Relaxed structures from a DFT study of N on O's site at the I1 stacking fault on (0001) in ZnO (P63mc)

They can include metastable forms and reference structures, such as a clean host or a free molecule. Learned potentials proposed many of the starting structures, and made any amorphous part.

A guest at one site (NO107Zn108, charge -1), relaxed in r2SCAN:
216
Lattice="9.7068 -5.6042 0 0 11.2085 0 -1.6178 0.934 23.4646" pbc="T T T"
O 4.853 -2.802 1.963
O 8.087 -2.802 1.962
O 3.236 -0.001 1.96
O 6.469 0.001 1.961
O 1.618 2.802 1.96
O 4.854 2.802 1.96
O 8.088 2.802 1.963
O -0.001 5.605 1.962
O 3.236 5.605 1.961
O 6.471 5.605 1.962
O 1.617 8.406 1.962
O -0.001 11.207 1.961
Zn 1.618 -0.935 2.595
Zn 4.853 -0.934 2.598
Zn 8.087 -0.933 2.594
Zn -0.001 1.867 2.592
Zn 3.236 1.867 2.592
Zn 6.471 1.868 2.598
Zn 1.618 4.671 2.592
Zn 4.854 4.67 2.595
Zn 8.088 4.67 2.597
Zn -0.001 7.473 2.597
Zn 3.235 7.473 2.597
Zn 6.47 7.472 2.597
O 4.855 -0.935 4.57
O 8.086 -0.933 4.566
O -0.003 1.867 4.563
O 3.238 1.867 4.564
O 6.472 1.867 4.57
O 1.617 4.673 4.564
O 4.854 4.671 4.567
O 8.086 4.669 4.57
O -0.001 7.475 4.57
O 3.235 7.475 4.57
O 6.468 7.471 4.57
O 1.617 10.273 4.567
Zn 4.853 -2.802 5.215
Zn 8.087 -2.801 5.206
Zn 3.235 -0.001 5.207
Zn 6.471 0 5.215
Zn 1.617 2.802 5.195
Zn 4.854 2.803 5.207
Zn 8.088 2.802 5.215
Zn -0.002 5.605 5.206
Zn 3.236 5.605 5.206
Zn 6.47 5.604 5.214
Zn 1.617 8.407 5.214
Zn -0.001 11.207 5.206
O 4.853 -2.802 7.184
O 8.085 -2.798 7.172
O 3.233 -0.005 7.173
O 6.468 0.001 7.184
O 1.617 2.802 7.158
O 4.856 2.806 7.173
O 8.088 2.802 7.184
O -0.006 5.605 7.172
O 3.24 5.605 7.172
O 6.472 5.605 7.184
O 1.617 8.404 7.184
O 0.001 11.204 7.172
Zn 6.474 -3.734 7.829
Zn 1.617 -0.934 7.829
Zn 4.848 -0.932 7.829
Zn 8.089 -0.935 7.829
Zn 0.002 1.87 7.813
Zn 3.231 1.87 7.813
Zn 6.466 1.87 7.829
Zn 1.617 4.666 7.813
Zn 4.852 4.67 7.829
Zn 8.092 4.672 7.829
Zn -0.001 7.467 7.829
Zn 3.235 7.468 7.829
O 6.473 -3.733 9.796
O 4.849 -0.934 9.796
O 8.085 -0.932 9.796
O -0.011 1.861 9.762
O 3.246 1.861 9.762
O 6.468 1.871 9.796
O 1.617 4.682 9.762
O 4.857 4.672 9.796
O 8.092 4.67 9.796
O -0.002 7.468 9.796
O 3.237 7.468 9.796
O 1.617 10.269 9.796
Zn 4.853 -2.803 10.437
Zn 8.106 -2.804 10.445
Zn 0.007 0.015 10.445
Zn 3.228 0.015 10.445
Zn 6.467 0.002 10.437
Zn 4.835 2.8 10.445
Zn 8.088 2.801 10.437
Zn 0.009 5.589 10.445
Zn 3.225 5.589 10.445
Zn 6.475 5.606 10.437
Zn 1.617 8.401 10.437
Zn 1.617 2.802 10.506
O 4.853 -2.803 12.413
O 8.055 -2.791 12.418
O 3.242 -0.036 12.418
O 6.453 0.009 12.415
N 1.618 2.801 12.421
O 4.887 2.813 12.418
O 8.089 2.801 12.413
O -0.027 5.626 12.418
O 3.263 5.626 12.418
O 6.489 5.614 12.415
O 1.618 8.384 12.415
O -0.007 11.172 12.418
Zn 8.118 -4.655 13.034
Zn 6.461 -1.856 13.042
Zn 4.825 0.95 13.034
Zn 8.073 0.935 13.042
Zn 1.618 0.989 13.015
Zn 0.049 3.707 13.015
Zn 3.187 3.707 13.015
Zn 6.482 3.748 13.042
Zn 1.618 6.504 13.034
Zn 4.87 6.54 13.042
Zn 0.006 9.324 13.042
Zn 3.229 9.324 13.042
O 6.463 -1.866 15.027
O 1.618 0.905 15.043
O 4.854 0.932 15.022
O 8.082 0.938 15.027
O -0.024 3.748 15.043
O 3.26 3.748 15.043
O 6.48 3.739 15.027
O 1.618 6.537 15.022
O 4.861 6.542 15.027
O 8.089 6.537 15.022
O -0.001 9.329 15.027
O 3.237 9.329 15.027
Zn 8.086 -2.802 15.634
Zn 3.236 -0.005 15.634
Zn 6.468 0.001 15.64
Zn 1.618 2.801 15.573
Zn 4.857 2.802 15.634
Zn 8.089 2.801 15.646
Zn -0.003 5.604 15.634
Zn 3.239 5.605 15.634
Zn 6.475 5.605 15.64
Zn 1.618 8.401 15.64
Zn 4.854 8.405 15.646
Zn 0 11.203 15.634
O 4.854 -2.803 17.631
O 8.084 -2.805 17.627
O 3.241 -0.005 17.626
O 6.472 -0.001 17.627
O 1.618 2.801 17.593
O 4.86 2.799 17.626
O 8.09 2.801 17.631
O -0.001 5.609 17.627
O 3.237 5.61 17.626
O 6.472 5.603 17.627
O 1.618 8.405 17.627
O -0.004 11.203 17.627
Zn 8.09 -4.671 18.24
Zn 3.235 -1.869 18.242
Zn 6.472 -1.868 18.242
Zn 1.618 0.94 18.216
Zn 4.853 0.934 18.24
Zn 8.089 0.932 18.242
Zn 0.007 3.732 18.216
Zn 3.23 3.732 18.216
Zn 6.471 3.736 18.242
Zn 1.618 6.536 18.24
Zn 4.854 6.536 18.242
Zn 0.002 9.34 18.242
O 8.089 -4.671 20.226
O 6.471 -1.868 20.227
O 1.618 0.934 20.209
O 4.854 0.933 20.225
O 8.088 0.933 20.227
O 0.001 3.735 20.21
O 3.235 3.735 20.209
O 6.472 3.736 20.227
O 1.618 6.538 20.226
O 4.855 6.538 20.227
O 0.001 9.339 20.227
O 3.235 9.339 20.227
Zn 4.853 -2.803 20.845
Zn 8.093 -2.801 20.838
Zn 0.004 0.002 20.838
Zn 3.232 0.002 20.838
Zn 6.47 0 20.846
Zn 1.618 2.801 20.832
Zn 4.85 2.804 20.838
Zn 8.089 2.802 20.845
Zn 0 5.599 20.838
Zn 3.236 5.599 20.838
Zn 6.473 5.604 20.845
Zn 1.618 8.405 20.846
O 4.853 -2.802 22.826
O 8.09 -2.802 22.821
O 0.001 0 22.821
O 3.235 0 22.821
O 6.471 0 22.827
O 1.618 2.802 22.816
O 4.853 2.803 22.821
O 8.089 2.802 22.826
O 0 5.603 22.821
O 3.236 5.603 22.821
O 6.471 5.604 22.826
O 1.618 8.406 22.826
Zn 6.472 -1.869 23.45
Zn -1.617 0.934 23.448
Zn 1.618 0.935 23.448
Zn 4.852 0.935 23.448
Zn 0.002 3.735 23.447
Zn 3.235 3.735 23.448
Zn -1.617 6.538 23.45
Zn 1.618 6.537 23.448
Zn 4.852 6.538 23.45
Zn 0 9.342 23.45
Zn 3.236 -1.867 23.451
Zn 6.47 3.735 23.451

A guest at one site (NO107Zn108, charge -1), relaxed in r2SCAN:
216
Lattice="9.7068 -5.6042 0 0 11.2085 0 -1.6178 0.934 23.4646" pbc="T T T"
O 8.086 -2.801 1.964
O 3.236 -0.005 1.955
O 6.473 -0.002 1.959
O 1.614 2.804 1.955
O 4.857 2.804 1.955
O 8.092 2.803 1.964
O -0.003 5.605 1.964
O 3.236 5.606 1.959
O 6.475 5.605 1.964
O 1.618 8.402 1.964
O 4.853 8.402 1.964
O -0.002 11.207 1.959
Zn 6.471 -3.737 2.61
Zn 4.855 -0.936 2.598
Zn 8.088 -0.934 2.61
Zn -0.002 1.867 2.598
Zn 3.236 1.867 2.581
Zn 6.473 1.866 2.598
Zn 1.618 4.672 2.598
Zn 4.854 4.672 2.598
Zn 8.09 4.67 2.61
Zn 0 7.472 2.61
Zn 3.236 7.47 2.61
Zn 1.616 10.273 2.598
O 3.235 1.867 4.543
O 4.859 -0.938 4.564
O 8.088 -0.935 4.579
O -0.005 1.864 4.564
O 6.476 1.863 4.564
O 1.618 4.675 4.564
O 4.852 4.675 4.564
O 8.089 4.669 4.579
O 0 7.471 4.579
O 3.235 7.471 4.579
O 6.471 7.471 4.579
O 1.612 10.271 4.564
Zn 4.852 -2.799 5.223
Zn 8.092 -2.805 5.223
Zn 0.003 0.001 5.224
Zn 3.235 0.003 5.198
Zn 6.467 0.001 5.224
Zn 1.621 2.799 5.198
Zn 4.849 2.799 5.198
Zn 8.085 2.8 5.223
Zn 0.003 5.601 5.223
Zn 3.235 5.599 5.224
Zn 6.468 5.601 5.223
Zn 1.618 8.409 5.223
O 3.234 -0.011 7.145
O 1.608 2.806 7.144
O 4.861 2.806 7.144
O 8.088 -2.802 7.19
O 0.006 0.003 7.192
O 6.463 0.003 7.192
O 8.088 2.802 7.19
O -0.002 5.602 7.19
O 3.234 5.595 7.192
O 6.471 5.602 7.19
O 1.618 8.405 7.19
O 4.851 8.405 7.19
Zn 1.637 -0.924 7.837
Zn 4.832 -0.924 7.837
Zn 8.081 -0.931 7.828
Zn 0.018 1.879 7.836
Zn 6.45 1.879 7.837
Zn 1.616 4.646 7.837
Zn 4.853 4.646 7.837
Zn 8.094 4.673 7.828
Zn -0.001 7.471 7.829
Zn 3.234 7.464 7.828
Zn 6.47 7.471 7.829
Zn 3.234 1.867 7.892
O 6.47 -3.737 9.801
O 4.853 -0.971 9.805
O 8.066 -0.922 9.801
O -0.033 1.885 9.804
N 3.234 1.867 9.804
O 6.502 1.885 9.805
O 1.586 4.688 9.805
O 4.883 4.689 9.805
O 8.11 4.682 9.801
O 3.234 7.446 9.801
O -0.001 7.472 9.801
O 1.616 10.238 9.805
Zn 8.077 -2.787 10.429
Zn 0.033 0.019 10.415
Zn 6.436 0.019 10.415
Zn 3.234 0.061 10.415
Zn 1.669 2.77 10.414
Zn 4.799 2.771 10.414
Zn 8.099 2.817 10.429
Zn -0.02 5.605 10.429
Zn 3.234 5.565 10.415
Zn 6.489 5.606 10.429
Zn 1.624 8.389 10.429
Zn 4.844 8.389 10.429
O 8.074 -2.793 12.419
O 0.006 0.004 12.41
O 3.234 -0.03 12.447
O 6.463 0.004 12.41
O 1.59 2.817 12.447
O 4.878 2.817 12.447
O 8.102 2.811 12.419
O -0.016 5.611 12.419
O 3.234 5.595 12.41
O 6.485 5.611 12.419
O 1.618 8.389 12.419
O 4.851 8.389 12.419
Zn 8.102 -4.661 13.028
Zn 6.455 -1.861 13.028
Zn 1.632 0.943 13.016
Zn 4.837 0.943 13.015
Zn 8.074 0.943 13.028
Zn -0.015 3.744 13.037
Zn 3.234 3.719 13.016
Zn 6.484 3.744 13.036
Zn 1.616 6.522 13.028
Zn 4.853 6.521 13.028
Zn 0.014 9.348 13.028
Zn 3.234 9.324 13.036
O 8.091 -4.667 15.017
O 6.466 -1.867 15.016
O 1.617 0.934 15.015
O 4.853 0.934 15.015
O 8.085 0.937 15.016
O -0.01 3.742 15.027
O 3.235 3.737 15.015
O 6.479 3.742 15.027
O 1.616 6.534 15.017
O 4.854 6.534 15.016
O 0.003 9.342 15.016
O 3.235 9.331 15.027
Zn 8.083 -2.8 15.634
Zn 0.003 0.003 15.63
Zn 3.235 -0.002 15.62
Zn 6.466 0.003 15.629
Zn 1.615 2.804 15.62
Zn 4.854 2.804 15.62
Zn 8.093 2.804 15.633
Zn -0.005 5.608 15.634
Zn 3.235 5.6 15.63
Zn 6.474 5.608 15.634
Zn 1.616 8.401 15.634
Zn 4.854 8.401 15.633
O 4.854 -2.803 17.618
O 8.087 -2.801 17.619
O 0 0 17.616
O 3.235 0 17.611
O 6.471 0.001 17.615
O 1.617 2.803 17.611
O 4.854 2.803 17.611
O 8.091 2.803 17.618
O -0.001 5.607 17.619
O 3.235 5.605 17.616
O 6.472 5.607 17.619
O 1.617 8.405 17.619
Zn 8.09 -4.669 18.238
Zn 3.236 -1.867 18.232
Zn 6.47 -1.866 18.237
Zn 1.619 0.935 18.23
Zn 4.852 0.936 18.23
Zn 8.087 0.935 18.237
Zn 0 3.736 18.233
Zn 3.236 3.735 18.23
Zn 6.47 3.736 18.232
Zn 1.618 6.538 18.238
Zn 4.853 6.538 18.237
Zn 0.001 9.342 18.237
O 8.089 -4.67 20.219
O 3.236 -1.868 20.215
O 6.47 -1.867 20.218
O 1.618 0.934 20.214
O 4.853 0.935 20.213
O 8.088 0.935 20.218
O 0 3.737 20.216
O 3.236 3.736 20.214
O 6.472 3.737 20.214
O 1.618 6.538 20.219
O 4.854 6.539 20.218
O 0 9.341 20.218
Zn 4.853 -2.802 20.844
Zn 8.088 -2.801 20.843
Zn 0.001 0 20.842
Zn 3.236 0 20.84
Zn 6.47 0.001 20.843
Zn 1.618 2.802 20.839
Zn 4.854 2.802 20.84
Zn 8.089 2.803 20.844
Zn -0.001 5.605 20.843
Zn 3.236 5.604 20.842
Zn 6.471 5.604 20.843
Zn 1.619 8.407 20.843
O 4.854 -2.802 22.821
O 8.087 -2.802 22.82
O 3.237 -0.002 22.817
O 6.472 0 22.819
O 1.618 2.802 22.817
O 4.856 2.802 22.817
O 8.089 2.802 22.821
O -0.001 5.606 22.82
O 3.237 5.606 22.819
O 6.47 5.603 22.82
O 1.618 8.408 22.82
O -0.001 11.207 22.819
Zn 1.619 0.932 23.448
Zn -0.001 3.737 23.448
Zn 3.238 3.737 23.448
Zn 3.236 -1.869 23.456
Zn 6.47 -1.867 23.456
Zn 4.855 0.934 23.452
Zn 8.088 0.935 23.456
Zn 6.472 3.736 23.456
Zn 1.618 6.54 23.452
Zn 4.855 6.539 23.456
Zn 8.088 6.537 23.452
Zn 0 9.339 23.456

A guest at one site (NO107Zn108, charge -1), relaxed in r2SCAN:
216
Lattice="9.7068 -5.6042 0 0 11.2085 0 -1.6178 0.934 23.4646" pbc="T T T"
O 4.854 -2.801 1.963
O 8.089 -2.802 1.969
O 0.001 -0.001 1.964
O 3.236 -0.001 1.958
O 6.47 -0.001 1.963
O 1.619 2.802 1.964
O 4.853 2.801 1.963
O 8.089 2.801 1.969
O 0 5.604 1.968
O 3.236 5.604 1.969
O 6.471 5.604 1.968
O 1.618 8.406 1.963
Zn 6.47 -3.736 2.592
Zn 1.62 -0.934 2.588
Zn 4.853 -0.934 2.59
Zn 8.088 -0.933 2.592
Zn 0.001 1.867 2.589
Zn 3.237 1.866 2.589
Zn 6.47 1.867 2.59
Zn 1.618 4.669 2.592
Zn 4.854 4.669 2.592
Zn 8.09 4.67 2.592
Zn 0.001 7.472 2.592
Zn 3.236 7.473 2.59
O 6.471 -3.737 4.568
O 4.856 -0.936 4.567
O 8.089 -0.933 4.568
O -0.001 1.868 4.566
O 3.237 1.868 4.566
O 6.472 1.867 4.567
O 1.618 4.672 4.569
O 4.854 4.67 4.568
O 8.087 4.669 4.569
O 0 7.472 4.568
O 3.237 7.472 4.567
O 1.619 10.273 4.566
Zn 8.088 -2.802 5.2
Zn 3.237 -0.001 5.196
Zn 6.472 0 5.204
Zn 1.619 2.802 5.196
Zn 4.855 2.802 5.201
Zn 8.089 2.8 5.203
Zn -0.001 5.605 5.204
Zn 3.237 5.605 5.203
Zn 6.47 5.604 5.204
Zn 1.618 8.404 5.201
Zn 4.854 8.405 5.204
Zn 0 11.207 5.196
O 8.085 -2.8 7.172
O 3.238 -0.002 7.167
O 6.473 0.001 7.176
O 1.618 2.804 7.167
O 4.858 2.804 7.173
O 8.09 2.799 7.175
O -0.002 5.605 7.176
O 3.239 5.605 7.175
O 6.469 5.606 7.176
O 1.618 8.4 7.173
O 4.853 8.403 7.176
O -0.001 11.207 7.167
Zn 6.471 -3.736 7.821
Zn 4.856 -0.936 7.811
Zn 8.089 -0.935 7.821
Zn -0.002 1.869 7.802
Zn 3.238 1.869 7.802
Zn 6.472 1.868 7.822
Zn 1.618 4.672 7.81
Zn 4.854 4.67 7.821
Zn 8.087 4.668 7.81
Zn 0 7.472 7.821
Zn 3.236 7.472 7.822
Zn 1.618 10.272 7.802
O 6.473 -3.737 9.791
O 4.86 -0.938 9.776
O 8.09 -0.935 9.791
O -0.003 1.87 9.766
O 3.24 1.87 9.766
O 6.471 1.867 9.791
O 1.618 4.677 9.775
O 4.853 4.669 9.791
O 8.083 4.666 9.776
O 0.001 7.473 9.791
O 3.236 7.473 9.791
O 1.618 10.27 9.766
Zn 4.854 -2.8 10.437
Zn 8.095 -2.806 10.438
Zn 0.002 0.001 10.411
Zn 3.234 0.001 10.412
Zn 6.469 -0.002 10.437
Zn 1.618 2.799 10.411
Zn 4.848 2.798 10.438
Zn 8.089 2.805 10.437
Zn 0.003 5.602 10.436
Zn 3.233 5.602 10.436
Zn 6.474 5.602 10.436
Zn 1.618 8.413 10.438
O 4.857 -2.801 12.409
O 8.097 -2.807 12.41
O 3.245 -0.005 12.363
O 6.473 -0.003 12.409
O 1.618 2.812 12.362
O 4.846 2.797 12.41
O 8.087 2.803 12.409
O 0.003 5.606 12.409
O 3.234 5.606 12.409
O 6.471 5.601 12.409
O 1.618 8.415 12.41
O -0.008 11.203 12.362
Zn 6.48 -1.873 13.049
Zn 8.09 0.934 13.048
Zn 6.464 3.731 13.049
Zn 1.619 6.547 13.049
Zn 4.854 6.538 13.048
Zn 3.237 -1.846 13.055
Zn 1.619 0.934 13.112
Zn 4.835 0.922 13.055
Zn 0.021 3.726 13.054
Zn 3.216 3.726 13.055
Zn 8.109 6.526 13.055
Zn 0 9.363 13.055
O 6.493 -1.881 15.023
N 1.618 0.934 15.026
O 4.887 0.917 15.024
O 8.09 0.934 15.021
O 6.451 3.724 15.023
O -0.002 3.772 15.024
O 3.239 3.772 15.024
O 4.854 6.538 15.021
O 8.057 6.522 15.023
O 1.618 6.562 15.023
O -0.03 9.319 15.024
O 3.266 9.32 15.024
Zn 4.872 -2.805 15.649
Zn 8.122 -2.822 15.636
Zn 0.052 0.029 15.628
Zn 3.185 0.029 15.628
Zn 6.483 -0.015 15.649
Zn 1.618 2.743 15.628
Zn 4.821 2.783 15.636
Zn 8.072 2.799 15.649
Zn 0.007 5.62 15.649
Zn 3.229 5.62 15.649
Zn 6.461 5.589 15.649
Zn 1.618 8.444 15.636
O 4.862 -2.808 17.634
O 8.091 -2.803 17.626
O 6.481 -0.005 17.634
O 4.853 2.801 17.626
O 8.082 2.796 17.634
O 0 5.614 17.634
O 3.237 5.614 17.634
O 6.463 5.6 17.634
O 1.618 8.407 17.626
O 3.26 -0.014 17.654
O 1.618 2.829 17.654
O -0.023 11.195 17.654
Zn 3.239 -1.871 18.242
Zn 6.477 -1.871 18.246
Zn 1.618 0.934 18.185
Zn 4.858 0.932 18.241
Zn 0 3.74 18.242
Zn 3.237 3.74 18.242
Zn 6.467 3.733 18.245
Zn 1.618 6.543 18.246
Zn 8.086 6.537 18.242
Zn -0.003 9.337 18.242
Zn 8.09 0.934 18.252
Zn 4.854 6.538 18.252
O 6.472 -1.869 20.233
O 1.618 0.934 20.204
O 4.86 0.936 20.234
O 8.09 0.934 20.238
O -0.005 3.74 20.234
O 3.241 3.74 20.234
O 6.471 3.736 20.233
O 1.618 6.538 20.233
O 4.854 6.538 20.238
O 8.083 6.54 20.234
O -0.001 9.334 20.234
O 3.237 9.334 20.234
Zn 4.855 -2.802 20.849
Zn 8.09 -2.803 20.848
Zn 0.006 0.003 20.824
Zn 3.231 0.003 20.824
Zn 6.471 -0.002 20.849
Zn 1.618 2.796 20.824
Zn 4.853 2.801 20.848
Zn 8.088 2.803 20.849
Zn 0.002 5.604 20.849
Zn 3.235 5.604 20.849
Zn 6.472 5.603 20.849
Zn 1.618 8.407 20.848
O 4.855 -2.802 22.834
O 8.09 -2.802 22.834
O 0.001 0 22.818
O 3.235 0 22.817
O 6.472 -0.001 22.834
O 1.618 2.801 22.818
O 4.854 2.802 22.833
O 8.088 2.802 22.834
O 0.001 5.605 22.834
O 3.236 5.605 22.834
O 6.471 5.603 22.834
O 1.618 8.406 22.833
Zn 3.236 -1.864 23.445
Zn -1.614 0.931 23.446
Zn 1.619 0.934 23.439
Zn 4.85 0.932 23.445
Zn 0.004 3.734 23.446
Zn 3.233 3.734 23.445
Zn 0 9.344 23.445
Zn 6.473 -1.869 23.453
Zn 6.471 3.735 23.453
Zn -1.617 6.538 23.452
Zn 1.618 6.539 23.453
Zn 4.854 6.538 23.452

A guest at one site (NO107Zn108, charge -1), relaxed in r2SCAN:
216
Lattice="9.7068 -5.6042 0 0 11.2085 0 -1.6178 0.934 23.4646" pbc="T T T"
Zn 4.854 -2.802 0.003
Zn 6.473 0 0.003
Zn 8.089 2.802 0.003
Zn 6.471 5.604 0.003
Zn 1.618 8.408 0.003
O 1.618 2.802 1.937
O 4.853 -2.802 1.972
O 8.084 -2.798 1.957
O 3.235 -0.006 1.958
O 6.472 0 1.972
O 4.859 2.806 1.957
O 8.089 2.802 1.972
O -0.006 5.607 1.957
O 3.241 5.607 1.957
O 6.471 5.604 1.972
O 1.618 8.407 1.972
O 0.001 11.202 1.957
Zn 6.475 -3.735 2.616
Zn 1.618 -0.93 2.617
Zn 4.851 -0.932 2.616
Zn 8.092 -0.936 2.617
Zn 0.004 1.87 2.591
Zn 3.232 1.871 2.591
Zn 6.468 1.87 2.616
Zn 1.618 4.666 2.591
Zn 4.85 4.668 2.617
Zn 8.092 4.673 2.616
Zn 0.001 7.469 2.616
Zn 3.235 7.469 2.616
O -0.009 1.863 4.538
O 3.244 1.863 4.538
O 1.618 4.68 4.538
O 1.617 -0.927 4.585
O 4.854 -0.933 4.584
O 8.095 -0.938 4.585
O 6.471 1.867 4.584
O 4.847 4.667 4.585
O 8.088 4.671 4.584
O 0.001 7.473 4.584
O 3.234 7.473 4.584
O 6.471 7.471 4.584
Zn 4.853 -2.802 5.222
Zn 8.108 -2.813 5.229
Zn 0 0.023 5.229
Zn 3.235 0.022 5.229
Zn 6.477 -0.003 5.222
Zn 4.834 2.791 5.229
Zn 8.089 2.802 5.222
Zn 0.019 5.593 5.229
Zn 3.216 5.593 5.229
Zn 6.465 5.601 5.223
Zn 1.617 8.414 5.222
Zn 1.618 2.803 5.286
O 4.853 -2.802 7.195
O 8.055 -2.818 7.197
O 3.265 -0.021 7.197
O 6.491 -0.012 7.196
N 1.617 2.802 7.199
O 4.886 2.786 7.197
O 8.088 2.802 7.194
O -0.003 5.64 7.197
O 3.238 5.64 7.197
O 6.45 5.592 7.196
O 1.617 8.429 7.196
O -0.031 11.188 7.197
Zn 8.121 -0.953 7.81
Zn 1.617 -0.897 7.809
Zn 4.87 -0.936 7.822
Zn 0.05 1.897 7.801
Zn 3.184 1.898 7.801
Zn 6.481 1.854 7.822
Zn 1.617 4.611 7.801
Zn 4.821 4.652 7.81
Zn 8.071 4.668 7.823
Zn 0.006 7.488 7.822
Zn 3.228 7.488 7.822
Zn 6.46 7.458 7.822
O 1.617 -0.933 9.8
O 4.861 -0.94 9.807
O 8.09 -0.935 9.8
O -0.024 1.854 9.825
O 3.258 1.855 9.825
O 6.48 1.864 9.807
O 1.618 4.697 9.825
O 4.852 4.669 9.8
O 8.081 4.664 9.807
O -0.001 7.482 9.807
O 3.236 7.482 9.807
O 6.462 7.468 9.807
Zn 4.853 -2.802 10.427
Zn 8.085 -2.804 10.417
Zn 3.239 -0.002 10.416
Zn 6.476 -0.003 10.42
Zn 1.617 2.802 10.36
Zn 4.856 2.8 10.416
Zn 8.089 2.802 10.427
Zn 0 5.608 10.416
Zn 3.235 5.608 10.416
Zn 6.466 5.601 10.42
Zn 1.617 8.412 10.42
Zn -0.004 11.206 10.416
O 4.854 -2.803 12.418
O 8.083 -2.799 12.415
O 3.236 -0.007 12.414
O 6.469 0.001 12.413
O 1.618 2.802 12.386
O 4.859 2.805 12.414
O 8.089 2.801 12.418
O -0.005 5.607 12.415
O 3.241 5.607 12.415
O 6.473 5.605 12.413
O 1.618 8.404 12.413
O 0 11.202 12.414
Zn 8.093 -4.668 13.023
Zn 6.47 -1.866 13.032
Zn 1.618 0.941 13.011
Zn 4.849 0.936 13.023
Zn 8.086 0.933 13.031
Zn 0.007 3.732 13.012
Zn 3.229 3.732 13.011
Zn 6.472 3.738 13.031
Zn 1.618 6.533 13.023
Zn 4.856 6.537 13.031
Zn 0.002 9.338 13.031
Zn 3.234 9.338 13.031
O 8.09 -4.67 15.01
O 6.471 -1.867 15.016
O 1.618 0.935 15.002
O 4.853 0.934 15.01
O 8.088 0.934 15.016
O 0.001 3.735 15.003
O 3.235 3.735 15.002
O 6.472 3.737 15.015
O 1.618 6.537 15.01
O 4.855 6.538 15.016
O 0.001 9.339 15.015
O 3.235 9.339 15.015
Zn 4.853 -2.802 15.634
Zn 8.092 -2.801 15.627
Zn 0.003 0.001 15.626
Zn 3.233 0.001 15.626
Zn 6.469 0.001 15.633
Zn 1.618 2.802 15.624
Zn 4.851 2.803 15.626
Zn 8.089 2.802 15.634
Zn 0 5.601 15.627
Zn 3.236 5.601 15.627
Zn 6.474 5.605 15.633
Zn 1.618 8.403 15.633
O 4.853 -2.802 17.614
O 8.09 -2.802 17.61
O 0.001 0 17.609
O 3.236 0 17.608
O 6.471 0 17.614
O 1.619 2.802 17.607
O 4.854 2.802 17.608
O 8.089 2.803 17.614
O 0.001 5.604 17.61
O 3.236 5.603 17.609
O 6.472 5.604 17.613
O 1.619 8.406 17.613
Zn 8.09 -4.671 18.236
Zn 3.236 -1.867 18.238
Zn 6.472 -1.868 18.237
Zn 1.619 0.934 18.235
Zn 4.852 0.935 18.237
Zn 8.09 0.934 18.237
Zn 0.001 3.736 18.235
Zn 3.236 3.736 18.235
Zn 6.47 3.736 18.238
Zn 1.619 6.538 18.236
Zn 4.853 6.538 18.237
Zn 0.001 9.341 18.237
O 3.236 -1.868 20.215
O 6.47 -1.868 20.214
O 1.619 0.932 20.212
O 4.852 0.935 20.213
O 8.088 0.936 20.214
O 0.001 3.736 20.212
O 3.238 3.736 20.212
O 6.471 3.736 20.215
O 1.62 6.54 20.213
O 4.855 6.539 20.214
O 8.089 6.536 20.213
O 0.001 9.34 20.214
Zn 4.853 -2.803 20.849
Zn 8.088 -2.803 20.842
Zn 0.001 -0.001 20.846
Zn 6.47 0.001 20.845
Zn 1.62 2.801 20.842
Zn 8.089 2.804 20.849
Zn 0.001 5.606 20.842
Zn 3.237 5.605 20.846
Zn 6.471 5.604 20.849
Zn 1.618 8.407 20.849
Zn 3.237 0 20.85
Zn 4.855 2.802 20.85
O 8.086 -2.804 22.813
O 3.239 -0.001 22.822
O 6.47 0.001 22.817
O 1.622 2.8 22.813
O 4.857 2.8 22.822
O 8.09 2.806 22.822
O 0.001 5.609 22.813
O 3.238 5.605 22.817
O 6.468 5.603 22.822
O 1.618 8.41 22.822
O 4.851 8.405 22.822
O 0.001 11.207 22.817
Zn 0.001 3.736 23.439
Zn 6.469 -1.867 23.456
Zn 1.618 0.932 23.456
Zn 8.088 0.936 23.455
Zn 3.238 3.737 23.456
Zn 1.62 6.54 23.456
Zn -1.618 12.14 23.456
